Relaxed surfaces of HfZr2O6 (P42/nmc)

Miller indices refer to the conventional cell with roughly a = 3.6 Å, c = 15.6 Å. A slab's termination, or an adsorbate's site, needn't be the most stable one. Unless it was free, the lattice is the bulk crystal's, which may come from another functional.

A (001) slab (4 Hf, 24 O and 8 Zr atoms), relaxed in r2SCAN:
36
Lattice="3.593 0 0 0 7.186 0 0 0 30.103" pbc="T T F"
O 3.521 1.795 7.493
O 2.907 5.39 7.478
Zr 1.767 1.796 8.428
Zr 1.076 5.39 8.396
O 1.385 0.002 9.32
O 1.384 3.591 9.317
O 3.195 1.796 10.179
O 3.387 5.389 10.182
Hf 0.004 0.01 11.108
Hf 0.005 3.583 11.107
O 1.779 3.594 12.075
O 1.779 7.177 12.078
O 0.012 1.791 12.716
O 3.588 5.385 12.731
Zr 1.808 1.792 13.725
Zr 1.789 5.386 13.722
O 1.804 3.588 14.726
O 1.807 7.184 14.735
O 0.009 1.791 15.345
O 0.012 5.388 15.354
Zr 0.027 3.589 16.358
Zr 0.008 7.183 16.355
O 1.822 3.589 17.349
O 1.804 7.183 17.364
O 0.038 1.799 18.002
O 0.037 5.382 18.005
Hf 1.812 1.786 18.972
Hf 1.812 5.399 18.974
O 2.215 0 19.901
O 2.023 3.592 19.898
O 0.432 1.794 20.761
O 0.433 5.391 20.763
Zr 0.05 0 21.652
Zr 0.742 3.592 21.685
O 1.889 0.001 22.587
O 2.503 3.592 22.602

A (103) slab (8 Hf, 48 O and 16 Zr atoms), relaxed in r2SCAN with the first 36 atoms held:
72
Lattice="3.593 0 0 0 19.01 0 0 0 25.6856" pbc="T T F"
O 1.797 5.249 10.46
O 1.797 11.601 10.47
O 1.797 17.931 10.466
O 0 2.556 10.787
O 0 8.884 10.781
O 0 15.214 10.776
Zr 0 0.228 11.365
Hf 1.797 3.393 11.363
Zr 0 6.558 11.361
Zr 1.797 9.733 11.365
Hf 0 12.898 11.363
Zr 1.797 16.063 11.361
O 1.797 7.407 11.945
O 1.797 13.735 11.939
O 1.797 1.078 11.95
O 0 4.69 12.256
O 0 11.042 12.266
O 0 17.37 12.26
O 1.797 3.212 13.419
O 1.797 9.564 13.43
O 1.797 15.894 13.425
O 0 0.518 13.746
O 0 6.846 13.74
O 0 13.176 13.736
Hf 1.797 1.356 14.323
Zr 0 4.521 14.32
Zr 1.797 7.695 14.325
Hf 0 10.861 14.323
Zr 1.797 14.026 14.32
Zr 0 17.2 14.325
O 1.797 5.37 14.905
O 1.797 11.698 14.899
O 1.797 18.05 14.91
O 0 2.653 15.215
O 0 9.005 15.226
O 0 15.333 15.22
O 1.797 1.025 7.552
O 1.797 7.355 7.564
O 1.797 13.732 7.568
O 0 4.565 7.803
O 0 10.908 7.783
O 0 17.201 7.796
Hf 1.797 5.503 8.405
Zr 1.797 11.859 8.39
Zr 1.797 18.171 8.393
Zr 0 2.248 8.497
Zr 0 8.583 8.494
Hf 0 14.93 8.522
O 1.797 3.088 9.078
O 1.797 9.432 9.064
O 1.797 15.764 9.088
O 0 0.383 9.326
O 0 6.715 9.327
O 0 13.07 9.339
O 1.797 1.184 16.346
O 1.797 7.539 16.358
O 1.797 13.871 16.36
O 0 4.822 16.622
O 0 11.166 16.608
O 0 17.5 16.598
Zr 1.797 5.671 17.191
Zr 1.797 12.006 17.188
Hf 1.797 18.334 17.163
Zr 0 2.395 17.296
Hf 0 8.751 17.28
Zr 0 15.093 17.293
O 1.797 3.345 17.902
O 1.797 9.689 17.882
O 1.797 16.063 17.89
O 0 0.522 18.118
O 0 6.899 18.122
O 0 13.229 18.133

A (102) slab (8 Hf, 48 O and 16 Zr atoms), relaxed in r2SCAN with the first 30 atoms held:
72
Lattice="3.593 0 0 0 17.2288 0 0 0 28.8348" pbc="T T F"
O 1.797 4.186 11.858
O 1.797 12.801 11.858
Zr 1.797 0.121 11.968
Hf 0 14.232 12.514
O 0 1.562 12.63
O 0 10.177 12.63
O 1.797 6.541 12.938
O 1.797 15.155 12.938
Zr 1.797 11.114 13.06
Zr 0 7.986 13.601
O 0 3.944 13.723
O 0 12.558 13.723
O 1.797 0.308 14.031
O 1.797 8.923 14.031
Hf 1.797 4.868 14.147
Zr 0 1.75 14.693
O 0 6.299 14.804
O 0 14.913 14.804
O 1.797 2.688 15.123
O 1.797 11.302 15.123
Zr 1.797 15.851 15.234
Hf 0 12.733 15.78
O 0 0.064 15.896
O 0 8.678 15.896
O 1.797 5.042 16.204
O 1.797 13.657 16.204
Zr 1.797 9.615 16.326
Zr 0 6.487 16.867
O 0 2.445 16.989
O 0 11.06 16.989
O 1.797 3.319 7.632
O 0 0.575 8.274
Zr 0 4.614 8.417
O 1.797 5.704 8.605
O 1.797 14.407 8.637
Zr 1.797 1.606 8.748
O 0 11.64 9.313
Hf 0 15.732 9.366
O 0 2.972 9.477
O 1.797 8.344 9.679
Zr 1.797 12.7 9.779
O 1.797 16.665 9.779
O 0 5.482 10.389
Zr 0 9.6 10.428
O 0 14.022 10.484
Hf 1.797 6.598 10.675
O 1.797 1.796 10.796
O 1.797 10.526 10.879
Zr 0 3.274 11.529
O 0 7.815 11.502
O 0 16.373 11.513
Hf 1.797 3.346 17.303
O 1.797 7.461 17.331
O 1.797 16.015 17.34
O 0 13.321 17.946
O 0 4.825 18.04
Zr 0 0.005 18.183
O 1.797 9.841 18.364
Zr 1.797 14.233 18.41
O 1.797 1.143 18.468
Hf 0 11.157 19.044
O 0 7.18 19.089
O 0 15.485 19.178
O 1.797 3.633 19.339
Zr 1.797 8.126 19.501
O 1.797 12.202 19.507
Zr 0 4.998 20.093
O 0 9.478 20.203
O 0 0.914 20.253
Hf 1.797 2 20.4
O 1.797 6.006 20.583
O 0 3.274 21.189

A (203) slab (14 Hf, 84 O and 28 Zr atoms), relaxed in r2SCAN with the first 48 atoms held:
126
Lattice="3.593 0 0 0 33.1204 0 0 0 26.7155" pbc="T T F"
Zr 1.797 0.71 11.233
Zr 1.797 11.757 11.236
Hf 1.797 22.794 11.234
O 1.797 7.195 11.565
O 1.797 18.245 11.569
O 1.797 29.293 11.571
O 0 2.21 11.749
O 0 24.283 11.747
O 0 13.26 11.753
Zr 0 8.698 12.082
Zr 0 19.745 12.085
Hf 0 30.782 12.084
O 1.797 9.673 12.418
O 1.797 20.72 12.421
O 1.797 31.743 12.415
O 0 4.688 12.602
O 0 15.71 12.596
O 0 26.758 12.599
Hf 1.797 5.649 12.933
Zr 1.797 16.686 12.932
Zr 1.797 27.733 12.934
O 1.797 1.1 13.267
O 1.797 12.148 13.27
O 1.797 23.17 13.264
O 0 7.138 13.445
O 0 18.186 13.448
O 0 29.236 13.452
Zr 0 2.6 13.784
Hf 0 13.637 13.782
Zr 0 24.673 13.781
O 1.797 3.576 14.119
O 1.797 14.598 14.113
O 1.797 25.648 14.117
O 0 9.613 14.297
O 0 20.663 14.301
O 0 31.686 14.295
Zr 1.797 10.588 14.633
Hf 1.797 21.625 14.632
Zr 1.797 32.661 14.631
O 1.797 6.026 14.963
O 1.797 17.076 14.966
O 1.797 28.124 14.969
O 0 1.041 15.147
O 0 23.113 15.144
O 0 12.091 15.15
Zr 0 7.529 15.48
Zr 0 18.576 15.482
Hf 0 29.612 15.481
O 0 0.478 7.404
O 0 11.543 7.388
O 0 22.587 7.402
Zr 1.797 1.6 8.011
Zr 1.797 12.655 8.016
Hf 1.797 23.682 8.032
O 0 2.946 8.185
O 1.797 8.533 8.225
O 0 13.996 8.215
O 1.797 19.584 8.209
O 0 25.013 8.198
O 1.797 30.65 8.221
Zr 0 9.786 8.718
Zr 0 20.827 8.717
Hf 0 31.876 8.742
O 0 5.876 9.101
O 1.797 10.923 9.113
O 0 16.885 9.116
O 1.797 21.964 9.123
O 0 27.953 9.092
O 1.797 32.999 9.128
Zr 1.797 28.938 9.544
Hf 1.797 6.846 9.557
Zr 1.797 17.88 9.552
O 1.797 2.286 9.885
O 1.797 13.328 9.896
O 1.797 24.355 9.896
Zr 0 3.78 10.13
O 0 8.251 10.083
O 0 19.295 10.081
Zr 0 25.855 10.144
O 0 30.345 10.091
Hf 0 14.814 10.154
O 1.797 4.745 10.57
O 1.797 15.763 10.585
O 1.797 26.816 10.574
O 0 10.733 10.842
O 0 32.803 10.842
O 0 21.784 10.852
O 1.797 8.553 15.874
O 1.797 19.603 15.873
O 1.797 30.623 15.864
O 0 3.523 16.13
O 0 14.541 16.146
O 0 25.591 16.141
Hf 1.797 4.472 16.561
O 1.797 11.035 16.632
Zr 1.797 15.506 16.585
O 1.797 22.061 16.624
Zr 1.797 26.551 16.572
O 1.797 33.111 16.635
O 0 5.958 16.82
O 0 17 16.831
O 0 28.051 16.82
Zr 0 1.405 17.164
Hf 0 12.44 17.158
Zr 0 23.468 17.171
O 1.797 2.401 17.6
O 0 8.363 17.603
O 1.797 13.41 17.614
O 0 19.407 17.587
O 1.797 24.453 17.623
O 0 30.442 17.593
Zr 1.797 9.499 17.998
Hf 1.797 20.53 17.973
Zr 1.797 31.579 17.999
O 1.797 5.289 18.5
O 0 10.753 18.491
O 1.797 16.34 18.531
O 0 21.756 18.495
O 1.797 27.393 18.517
O 0 32.822 18.507
Zr 0 6.631 18.699
Zr 0 17.685 18.704
Hf 0 28.724 18.683
O 1.797 7.743 19.328
O 1.797 18.808 19.312
O 1.797 29.819 19.313
